Relaxed point defects in CdMgTe2 (I-42d)

Each is one defect in a periodic cell, named by the atoms that it adds and removes. Nearby atoms may have rearranged, and its site needn't be the most stable one. Unless it was free, the lattice is the bulk crystal's, which may come from another functional.

Li in place of one Mg atom (Cd12LiMg11Te24, charge +1), loosely relaxed in r2SCAN+rVV10:
48
Lattice="3.2358 -9.7073 -6.4883 3.2358 9.7073 -6.4883 9.7073 -3.2358 6.4883" pbc="T T T"
Cd 6.565 -3.208 -9.861
Mg 9.673 -0.051 -9.761
Cd 6.431 3.166 -9.77
Te 4.965 -4.895 -8.171
Te 8.12 -1.641 -8.179
Te 4.767 1.617 -8.195
Li 6.453 -0.001 -7.027
Cd 9.697 -3.3 -6.597
Mg 12.926 -0.008 -6.454
Mg 6.472 6.474 -6.477
Mg 6.396 -6.37 -6.302
Te 4.906 4.774 -4.954
Te 4.857 -8.131 -4.867
Te 14.516 -4.881 -4.934
Te 11.29 -1.639 -4.94
Te 8.047 -4.75 -4.8
Te 5.433 -0.988 -4.63
Te 7.476 0.995 -4.644
Mg 12.971 -3.187 -3.368
Cd 9.71 -6.428 -3.271
Cd 9.66 -0.195 -3.155
Mg 6.3 3.153 -3.191
Mg 12.945 3.186 -3.239
Cd 9.63 6.494 -3.192
Mg 6.616 -3.073 -3.136
Cd 3.32 0.153 -3.013
Te 4.798 -4.714 -1.771
Te 8.104 -8.162 -1.671
Te 11.319 -4.699 -1.661
Te 1.647 -1.679 -1.669
Te 11.25 1.627 -1.703
Te 8.06 4.703 -1.696
Te 11.302 -11.281 -1.615
Te 8.186 -1.73 -1.333
Te 4.838 1.766 -1.324
Cd 12.65 -6.762 -0.458
Cd 6.808 -6.063 -0.453
Cd 12.883 -0.009 -0.082
Mg 9.697 3.208 -0.037
Cd 6.528 0.031 0.121
Mg 9.818 -3.309 0.228
Te 11.313 -8.059 1.588
Te 4.814 -1.626 1.613
Te 8.079 -4.892 1.709
Te 11.389 -1.619 1.712
Te 8.196 1.651 1.703
Mg 9.742 -0.039 3.273
Cd 9.706 -3.264 6.437

Li in place of one Mg atom (Cd12LiMg11Te24, charge +2, atomic moments summing to 0.6 μB), loosely relaxed in r2SCAN+rVV10:
48
Lattice="3.2358 -9.7073 -6.4883 3.2358 9.7073 -6.4883 9.7073 -3.2358 6.4883" pbc="T T T"
Cd 6.517 -3.224 -9.86
Cd 6.445 3.188 -9.789
Te 4.969 -4.911 -8.164
Te 8.152 -1.676 -8.236
Te 4.754 1.643 -8.234
Li 6.454 -0.011 -7.022
Cd 9.699 -3.313 -6.552
Mg 12.93 -0.002 -6.459
Mg 6.465 6.484 -6.478
Mg 6.407 -6.376 -6.301
Te 14.516 -4.875 -4.951
Te 4.905 4.774 -4.951
Te 4.852 -8.133 -4.876
Te 11.283 -1.623 -4.945
Te 8.038 -4.754 -4.787
Te 7.487 0.998 -4.663
Te 5.442 -0.973 -4.635
Mg 12.944 -3.204 -3.371
Mg 6.465 -9.724 -3.282
Cd 9.714 -6.426 -3.262
Mg 6.303 3.151 -3.18
Mg 12.953 3.193 -3.243
Cd 9.638 6.506 -3.197
Mg 6.608 -3.073 -3.123
Cd 9.657 -0.198 -3.139
Cd 3.324 0.166 -3.003
Te 4.79 -4.716 -1.764
Te 8.106 -8.151 -1.663
Te 11.319 -4.702 -1.654
Te 1.651 -1.672 -1.677
Te 11.256 1.622 -1.709
Te 8.063 4.714 -1.705
Te 11.3 -11.281 -1.616
Te 8.183 -1.73 -1.33
Te 4.855 1.76 -1.317
Cd 12.655 -6.765 -0.466
Cd 6.796 -6.066 -0.443
Cd 12.873 -0.013 -0.044
Mg 9.684 3.196 -0.021
Cd 6.545 0.031 0.131
Mg 9.809 -3.322 0.226
Te 11.313 -8.056 1.581
Te 4.816 -1.624 1.605
Te 8.066 -4.898 1.712
Te 11.384 -1.637 1.71
Te 8.195 1.648 1.717
Mg 9.748 -0.045 3.275
Cd 9.707 -3.261 6.426

Li in place of one Mg atom (Cd32LiMg31Te64, charge -1), relaxed in r2SCAN+rVV10:
128
Lattice="12.9431 12.9431 0 -12.9431 12.9431 0 0 12.9431 12.9767" pbc="T T T"
Cd -0.002 6.461 0.008
Cd -6.474 12.938 0.001
Mg -9.716 16.172 0.016
Mg 9.708 16.179 0.009
Cd -6.474 19.41 0.002
Cd 6.467 19.409 0.001
Mg -3.229 22.656 0.014
Mg 3.234 22.651 0.007
Cd -0.003 25.881 0.033
Te -1.656 4.851 1.63
Te -4.811 8.09 1.621
Te 1.669 8.086 1.618
Te -8.134 11.333 1.625
Te -1.656 11.327 1.618
Te 4.811 11.315 1.625
Te -11.284 14.567 1.633
Te -4.812 14.568 1.616
Te 1.657 14.554 1.612
Te 8.126 14.55 1.614
Te -8.131 17.797 1.626
Te -1.669 17.797 1.625
Te 4.804 17.79 1.625
Te -4.813 21.029 1.619
Te 1.655 21.026 1.615
Te -1.665 24.259 1.639
Cd 0 9.696 3.237
Mg -3.24 12.943 3.234
Mg 3.237 12.941 3.236
Cd 0.001 16.177 3.236
Cd 6.477 16.173 3.246
Mg 3.235 19.42 3.244
Mg 9.702 19.406 3.245
Cd 6.462 22.646 3.246
Cd -6.484 16.165 3.254
Mg -9.718 19.4 3.252
Mg -3.23 19.426 3.251
Cd -6.459 22.652 3.255
Cd 0.049 22.676 3.284
Mg -3.216 25.915 3.268
Mg 3.203 25.854 3.273
Cd -0.052 29.076 3.294
Te -1.617 8.041 4.868
Te -4.856 11.373 4.866
Te 1.618 11.365 4.864
Te -8.1 14.521 4.866
Te -1.62 14.516 4.863
Te 4.855 14.508 4.867
Te -11.324 17.826 4.863
Te -4.855 17.839 4.86
Te 1.615 17.838 4.868
Te 8.084 17.84 4.874
Te -8.09 20.984 4.86
Te -1.623 20.997 4.863
Te 4.853 20.985 4.875
Te -4.847 24.301 4.867
Te 1.581 24.351 4.899
Te -1.595 27.408 4.9
Cd 3.2 22.689 6.444
Cd -3.207 29.075 6.443
Mg 0 12.943 6.488
Cd -3.24 16.18 6.489
Cd 3.241 16.177 6.489
Mg -6.475 19.41 6.487
Mg 0 19.437 6.486
Mg 6.47 19.415 6.49
Cd -9.704 22.639 6.489
Cd 9.699 22.641 6.488
Cd -3.199 22.677 6.541
Mg -6.446 25.887 6.49
Li -0.008 25.876 6.489
Mg 6.45 25.885 6.488
Cd 3.189 29.075 6.537
Mg 0.002 32.336 6.486
Te -1.577 11.322 8.109
Te -4.899 14.557 8.112
Te 1.576 14.56 8.116
Te -8.049 17.791 8.098
Te -1.569 17.798 8.106
Te 4.898 17.795 8.115
Te -11.374 21.03 8.113
Te -4.904 21.025 8.108
Te 1.581 21.038 8.115
Te 8.044 21.031 8.121
Te -8.044 24.27 8.104
Te -1.534 24.29 8.08
Te 4.889 24.264 8.114
Te -4.889 27.505 8.123
Te 1.524 27.461 8.077
Te -1.583 30.732 8.105
Mg -0.001 16.181 9.74
Cd -3.238 19.413 9.734
Cd 3.228 19.42 9.726
Mg -6.468 22.648 9.733
Mg -0.034 22.669 9.708
Mg 6.459 22.656 9.728
Cd -3.2 25.833 9.697
Cd -9.701 25.88 9.742
Cd 3.197 25.925 9.691
Cd 9.702 25.88 9.741
Mg -6.464 29.114 9.729
Mg 0.028 29.092 9.696
Mg 6.46 29.12 9.731
Cd -3.228 32.34 9.726
Cd 3.235 32.342 9.73
Mg -0.003 35.589 9.739
Te 1.625 24.215 11.344
Te -1.625 27.55 11.343
Te -1.617 14.599 11.36
Te -4.856 17.745 11.354
Te 1.623 17.752 11.358
Te -8.096 21.075 11.353
Te -1.612 21.066 11.361
Te 4.854 21.071 11.356
Te -11.332 24.228 11.36
Te -4.859 24.228 11.357
Te 8.089 24.215 11.358
Te 4.851 27.537 11.353
Te -8.092 27.554 11.36
Te -4.858 30.697 11.357
Te 1.607 30.693 11.352
Te -1.626 34.016 11.357
Cd 0 25.88 12.942
Mg -3.237 22.65 12.97
Mg 3.23 22.656 12.965
Cd 6.464 25.879 12.973
Mg -3.228 29.117 12.964
Mg 3.233 29.119 12.965
Cd -0.001 32.35 12.975
